Relaxed surfaces of TiMg3O4 (Pm-3m)

Miller indices refer to the conventional cell with roughly a = 4.2 Å. A slab's termination, or an adsorbate's site, needn't be the most stable one. Unless it was free, the lattice is the bulk crystal's, which may come from another functional.

A (100) slab (12 Mg, 16 O and 4 Ti atoms), relaxed in r2SCAN with the first 16 atoms held:
32
Lattice="6.0732 0 0 0 6.0732 0 0 0 20.9955" pbc="T T F"
Ti 0 0 6.012
Ti 3.037 3.037 6.012
Mg 3.037 0 6.092
O 1.518 1.518 6.135
O 4.555 1.518 6.135
Mg 0 3.037 6.092
O 1.518 4.555 6.135
O 4.555 4.555 6.135
O 0 0 8.198
O 3.037 0 8.198
Mg 1.518 1.518 8.198
Mg 4.555 1.518 8.198
O 0 3.037 8.198
O 3.037 3.037 8.198
Mg 1.518 4.555 8.198
Mg 4.555 4.555 8.198
Ti 0 0 10.286
Mg 3.037 0 10.312
O 1.518 1.518 10.285
O 4.555 1.518 10.285
Mg 0 3.037 10.312
Ti 3.037 3.037 10.286
O 1.518 4.555 10.285
O 4.555 4.555 10.285
O 0 0 12.348
O 3.037 3.037 12.348
O 3.037 0 12.369
Mg 1.518 1.518 12.438
Mg 4.555 1.518 12.438
O 0 3.037 12.369
Mg 1.518 4.555 12.438
Mg 4.555 4.555 12.438

A (100) slab (12 Mg, 16 O and 4 Ti atoms), relaxed in r2SCAN with the first 16 atoms held:
32
Lattice="6.0732 0 0 0 6.0732 0 0 0 20.9955" pbc="T T F"
O 0 0 6.138
O 3.037 0 6.126
Mg 1.518 1.518 6.056
Mg 4.555 1.518 6.056
O 0 3.037 6.126
O 3.037 3.037 6.138
Mg 1.518 4.555 6.056
Mg 4.555 4.555 6.056
Ti 0 0 8.198
Mg 3.037 0 8.198
O 1.518 1.518 8.198
O 4.555 1.518 8.198
Mg 0 3.037 8.198
Ti 3.037 3.037 8.198
O 1.518 4.555 8.198
O 4.555 4.555 8.198
O 0 0 10.258
O 3.037 0 10.286
Mg 1.518 1.518 10.318
Mg 4.555 1.518 10.318
O 0 3.037 10.286
O 3.037 3.037 10.258
Mg 1.518 4.555 10.318
Mg 4.555 4.555 10.318
Mg 3.037 0 12.418
O 1.518 1.518 12.362
O 4.555 1.518 12.362
Mg 0 3.037 12.418
O 1.518 4.555 12.362
O 4.555 4.555 12.362
Ti 0 0 12.484
Ti 3.037 3.037 12.484

A (100) slab with Cl added as an adsorbate (1 Cl, 12 Mg, 16 O and 4 Ti atoms, net moment 0.3 μB), relaxed in r2SCAN with the first 16 atoms held:
33
Lattice="6.0732 0 0 0 6.0732 0 0 0 20.9955" pbc="T T F"
Ti 0 0 6.012
Ti 3.037 3.037 6.012
Mg 3.037 0 6.092
O 1.518 1.518 6.135
O 4.555 1.518 6.135
Mg 0 3.037 6.092
O 1.518 4.555 6.135
O 4.555 4.555 6.135
O 0 0 8.198
O 3.037 0 8.198
Mg 1.518 1.518 8.198
Mg 4.555 1.518 8.198
O 0 3.037 8.198
O 3.037 3.037 8.198
Mg 1.518 4.555 8.198
Mg 4.555 4.555 8.198
O 1.531 1.508 10.26
O 4.542 1.508 10.26
Mg 0 3.049 10.304
Ti 3.037 3.064 10.309
O 1.51 4.568 10.269
O 4.563 4.569 10.269
Mg 3.036 6.048 10.343
Ti 0 6.059 10.273
O 0.001 0.072 12.2
O 0.001 2.965 12.287
O 3.037 0.017 12.414
Mg 1.515 1.527 12.388
Mg 4.56 1.527 12.389
O 3.037 3.043 12.375
Mg 1.45 4.551 12.656
Mg 4.614 4.551 12.657
Cl 6.062 4.691 14.725

A (100) slab with Cl added as an adsorbate (1 Cl, 12 Mg, 16 O and 4 Ti atoms, net moment 0.5 μB), relaxed in r2SCAN with the first 16 atoms held:
33
Lattice="6.0732 0 0 0 6.0732 0 0 0 20.9955" pbc="T T F"
O 0 0 6.138
O 3.037 0 6.126
Mg 1.518 1.518 6.056
Mg 4.555 1.518 6.056
O 0 3.037 6.126
O 3.037 3.037 6.138
Mg 1.518 4.555 6.056
Mg 4.555 4.555 6.056
Ti 0 0 8.198
Mg 3.037 0 8.198
O 1.518 1.518 8.198
O 4.555 1.518 8.198
Mg 0 3.037 8.198
Ti 3.037 3.037 8.198
O 1.518 4.555 8.198
O 4.555 4.555 8.198
O 3.037 3.051 10.235
Mg 1.497 1.515 10.294
Mg 4.576 1.515 10.294
O 0 3.045 10.271
Mg 1.486 4.56 10.346
Mg 4.587 4.56 10.346
O 3.037 6.046 10.258
O 0 6.072 10.292
O 1.6 1.535 12.261
O 4.473 1.535 12.261
Mg 3.037 0.021 12.362
Ti 3.037 3.041 12.365
O 1.533 4.551 12.415
O 4.54 4.551 12.415
Ti 0 0.073 12.645
Mg 0 2.98 12.619
Cl 0 1.602 14.713

A (100) slab with Cl added as an adsorbate (1 Cl, 12 Mg, 16 O and 4 Ti atoms, net moment 0.1 μB), relaxed in r2SCAN with the first 16 atoms held:
33
Lattice="6.0732 0 0 0 6.0732 0 0 0 20.9955" pbc="T T F"
O 0 0 6.138
O 3.037 0 6.126
Mg 1.518 1.518 6.056
Mg 4.555 1.518 6.056
O 0 3.037 6.126
O 3.037 3.037 6.138
Mg 1.518 4.555 6.056
Mg 4.555 4.555 6.056
Ti 0 0 8.198
Mg 3.037 0 8.198
O 1.518 1.518 8.198
O 4.555 1.518 8.198
Mg 0 3.037 8.198
Ti 3.037 3.037 8.198
O 1.518 4.555 8.198
O 4.555 4.555 8.198
O 3.037 3.037 10.236
O 0 0 10.326
O 3.037 0 10.276
Mg 1.511 1.511 10.304
Mg 4.562 1.511 10.304
O 0 3.037 10.276
Mg 1.511 4.562 10.304
Mg 4.562 4.562 10.304
O 1.536 1.536 12.332
O 4.538 1.535 12.332
O 1.535 4.538 12.332
O 4.538 4.538 12.333
Mg 3.036 0 12.403
Mg 0 3.036 12.403
Ti 3.037 3.037 12.391
Ti 0 0 12.54
Cl 0.003 0.003 14.857
